Relaxed structures: F-43m InP(110) on I4/mmm Bi2O2Te(103)

3 cells of InP(110) on 2 of Bi2O2Te(103), with [1-10] along [010]; the film is strained by −1.3% and −4.4% in the plane and +2.0% along its normal. The learned potential PET-MAD placed the film on the substrate, for up to three pairs of terminations. DFT then relaxed up to 6 Å on each side of the interface, with the rest of the substrate held and the rest of the film rigid, and the same atoms of each slab alone.

The interface (32 Bi, 33 In, 32 O, 33 P and 16 Te atoms), relaxed in r2SCAN+rVV10:
146
Lattice="3.9797 0 0 0 17.4279 0 0 0 60.48" pbc="T T F"
O 1.978 6.606 7.638
O 3.967 15.32 7.638
Bi 1.98 4.42 8.155
Bi 3.97 13.134 8.155
Te 3.973 1.726 8.259
Te 1.983 10.44 8.259
Bi 3.947 7.449 8.412
Bi 1.957 16.163 8.412
O 3.97 5.284 8.941
O 1.98 13.998 8.941
O 1.986 4.036 10.354
O 3.976 12.75 10.354
Bi 1.992 1.733 10.799
Bi 0.002 10.447 10.799
Te 1.998 7.667 11.04
Te 0.008 16.381 11.04
Bi 3.977 4.835 11.293
Bi 1.987 13.549 11.293
O 0.002 2.665 11.802
O 1.991 11.379 11.802
O 1.99 1.242 13.222
O 0 9.956 13.222
Bi 0 7.698 13.83
Bi 1.99 16.412 13.83
Te 1.99 4.917 13.947
Te 0 13.631 13.947
Bi 0 2.137 14.064
Bi 1.99 10.851 14.064
O 1.99 8.593 14.672
O 0 17.307 14.672
O 0 7.23 16.122
O 1.99 15.944 16.122
Bi 0 4.971 16.729
Bi 1.99 13.685 16.729
Te 1.99 2.191 16.846
Te 0 10.905 16.846
Bi 1.99 8.125 16.963
Bi 0 16.839 16.963
O 1.99 5.867 17.571
O 0 14.581 17.571
O 0 4.503 19.021
O 1.99 13.217 19.021
Bi 0 2.245 19.628
Bi 1.99 10.959 19.628
Te 0 8.179 19.746
Te 1.99 16.893 19.746
Bi 1.99 5.399 19.863
Bi 0 14.113 19.863
O 1.99 3.14 20.47
O 0 11.854 20.47
O 0 1.777 21.92
O 1.99 10.491 21.92
Bi 1.99 8.233 22.528
Bi 0 16.947 22.528
Te 0 5.453 22.645
Te 1.99 14.167 22.645
Bi 1.99 2.672 22.762
Bi 0 11.386 22.762
O 1.99 0.414 23.369
O 0 9.128 23.369
O 1.989 7.846 24.828
O 0.001 16.535 24.829
Te 0 2.621 25.42
Bi 1.991 5.615 25.424
Bi 0 14.276 25.465
Bi 1.991 0.137 25.56
Bi 0 8.768 25.61
Te 1.99 11.414 25.642
O 0.001 6.48 26.128
O 1.99 15.172 26.244
O 1.992 5.263 27.669
O 0 14.019 27.701
Bi 1.99 14.82 28.432
Bi 1.991 2.808 28.457
Bi 0.002 5.915 28.496
O 0.001 3.823 28.794
Bi 0.003 11.493 28.805
Te 0.002 0.1 28.94
Te 1.991 9.056 28.907
O 1.99 12.829 29.397
In 1.993 2.188 31.327
P 0.003 0.567 31.421
P 3.979 6.08 31.366
In 1.989 7.613 31.447
P 0.002 11.522 31.511
In 1.992 12.964 31.609
P 1.991 14.779 33.371
In 0.001 16.328 33.355
In 0.001 4.781 33.523
P 1.991 3.263 33.602
P 1.99 8.892 33.63
In 0 10.346 33.737
P 0.001 0.213 35.572
In 1.991 1.768 35.64
In 1.99 13.47 35.595
P 0.001 6.06 35.696
In 1.991 7.53 35.724
P 0.001 11.941 35.674
P 1.991 3.167 37.773
In 0 4.688 37.773
P 1.991 8.976 37.773
In 0 10.498 37.773
P 1.991 14.786 37.773
In 0 16.307 37.773
P 0.001 0.262 39.895
In 1.99 1.784 39.895
P 0.001 6.072 39.895
In 1.99 7.593 39.895
P 0.001 11.881 39.895
In 1.99 13.402 39.895
P 1.991 3.167 42.017
In 0 4.688 42.017
P 1.991 8.976 42.017
In 0 10.498 42.017
P 1.991 14.786 42.017
In 0 16.307 42.017
P 0.001 0.262 44.139
In 1.99 1.784 44.139
P 0.001 6.072 44.139
In 1.99 7.593 44.139
P 0.001 11.881 44.139
In 1.99 13.402 44.139
P 1.991 3.167 46.261
In 0 4.688 46.261
P 1.991 8.976 46.261
In 0 10.498 46.261
P 1.991 14.786 46.261
In 0 16.307 46.261
In 1.993 1.758 48.343
In 1.993 7.567 48.343
In 1.993 13.376 48.343
P 0.004 0.23 48.407
P 0.004 6.039 48.407
P 0.004 11.848 48.407
P 1.998 3.159 50.463
P 1.998 8.969 50.463
P 1.998 14.778 50.463
In 0.008 4.681 50.588
In 0.008 10.49 50.588
In 0.008 16.299 50.588
In 1.991 1.36 52.182
In 1.991 7.17 52.182
In 1.991 12.979 52.182
P 0.004 0.064 52.87
P 0.004 5.873 52.87
P 0.004 11.682 52.87

The strained slab of F-43m InP(110) alone (33 In and 33 P atoms), relaxed in r2SCAN+rVV10:
66
Lattice="3.9797 0 0 0 17.4279 0 0 0 35.84" pbc="T T F"
P 3.978 0.07 7.052
P 3.978 5.88 7.052
P 3.978 11.689 7.052
In 1.988 1.373 7.747
In 1.988 7.182 7.747
In 1.988 12.991 7.747
In 3.978 4.708 9.331
In 3.978 10.517 9.331
In 3.978 16.327 9.331
P 1.989 3.179 9.472
P 1.989 8.989 9.472
P 1.989 14.798 9.472
P 3.979 0.241 11.524
P 3.979 6.05 11.524
P 3.979 11.859 11.524
In 1.989 1.771 11.589
In 1.989 7.58 11.589
In 1.989 13.39 11.589
P 1.989 3.18 13.679
In 3.977 4.701 13.678
P 1.989 8.989 13.679
In 3.977 10.51 13.678
P 1.989 14.798 13.679
In 3.977 16.319 13.678
P 3.979 0.275 15.801
In 1.988 1.796 15.8
P 3.979 6.084 15.801
In 1.988 7.605 15.8
P 3.979 11.893 15.801
In 1.988 13.415 15.8
P 1.989 3.18 17.922
In 3.977 4.701 17.922
P 1.989 8.989 17.922
In 3.977 10.51 17.922
P 1.989 14.798 17.922
In 3.977 16.319 17.922
P 3.979 0.275 20.044
In 1.988 1.796 20.044
P 3.979 6.084 20.044
In 1.988 7.605 20.044
P 3.979 11.893 20.044
In 1.988 13.415 20.044
P 1.989 3.18 22.166
In 3.977 4.701 22.166
P 1.989 8.989 22.166
In 3.977 10.51 22.166
P 1.989 14.798 22.166
In 3.977 16.319 22.166
In 1.992 1.77 24.248
In 1.992 7.579 24.248
In 1.992 13.389 24.248
P 0.002 0.242 24.312
P 0.002 6.051 24.312
P 0.002 11.861 24.312
P 1.996 3.172 26.368
P 1.996 8.981 26.368
P 1.996 14.791 26.368
In 0.006 4.693 26.493
In 0.006 10.503 26.493
In 0.006 16.312 26.493
In 1.99 1.373 28.087
In 1.99 7.182 28.087
In 1.99 12.991 28.087
P 0.002 0.076 28.775
P 0.002 5.886 28.775
P 0.002 11.695 28.775
